Relaxed structures: P63/mmc Re(0001) on Pm-3m MgAu(111)

3 cells of Re(0001) on 1 of MgAu(111), with [01-10] along [10-1]; the film is strained by −3.4% and −3.4% in the plane and +1.8% along its normal. The learned potential PET-MAD placed the film on the substrate, for up to three pairs of terminations. DFT then relaxed up to 6 Å on each side of the interface, with the rest of the substrate held and the rest of the film rigid, and the same atoms of each slab alone.

The strained slab of P63/mmc Re(0001) alone (Re18), relaxed in r2SCAN+rVV10:
18
Lattice="4.6009 0 0 -2.3004 3.9845 0 0 0 25.6" pbc="T T F"
Re 1.533 0.009 7.196
Re -0.767 1.337 7.196
Re 1.533 2.665 7.196
Re 0.003 0.014 9.362
Re 2.303 1.342 9.362
Re 0.003 2.671 9.362
Re 1.532 0.007 11.693
Re -0.768 1.335 11.693
Re 1.532 2.663 11.693
Re 4.597 0.003 13.932
Re 2.297 1.331 13.932
Re -0.004 2.659 13.932
Re 1.527 0.004 16.204
Re 3.827 1.332 16.204
Re 1.527 2.66 16.204
Re 4.595 0.002 18.414
Re 2.295 1.33 18.414
Re -0.006 2.658 18.414

The interface (Au7Mg7Re18), relaxed in r2SCAN+rVV10:
32
Lattice="4.6009 0 0 -2.3004 3.9845 0 0 0 38.4" pbc="T T F"
Au 2.302 1.326 6.658
Mg -2.299 3.984 7.274
Au 0 2.657 8.131
Mg 2.301 1.328 9.263
Au -2.3 3.984 10.139
Mg 0.001 2.656 11.037
Au 2.3 1.328 12.011
Mg 0 0 12.95
Au -0.038 2.676 13.919
Mg 2.274 1.34 14.947
Au 4.576 0.008 15.621
Mg -0.028 2.671 16.756
Au 2.268 1.351 18.013
Mg 4.574 0.019 18.245
Re 1.579 0.02 20.55
Re -0.767 1.385 20.574
Re 1.532 2.664 20.582
Re 0.016 0.027 22.722
Re 2.314 1.348 22.724
Re 0.014 2.68 22.769
Re 1.543 0.027 25.075
Re -0.758 1.348 25.066
Re 1.546 2.682 25.065
Re 0.009 0.019 27.304
Re 2.309 1.348 27.304
Re 0.009 2.676 27.304
Re 1.539 0.021 29.576
Re -0.761 1.349 29.576
Re 1.539 2.677 29.576
Re 0.007 0.019 31.786
Re 2.307 1.347 31.786
Re 0.007 2.675 31.786
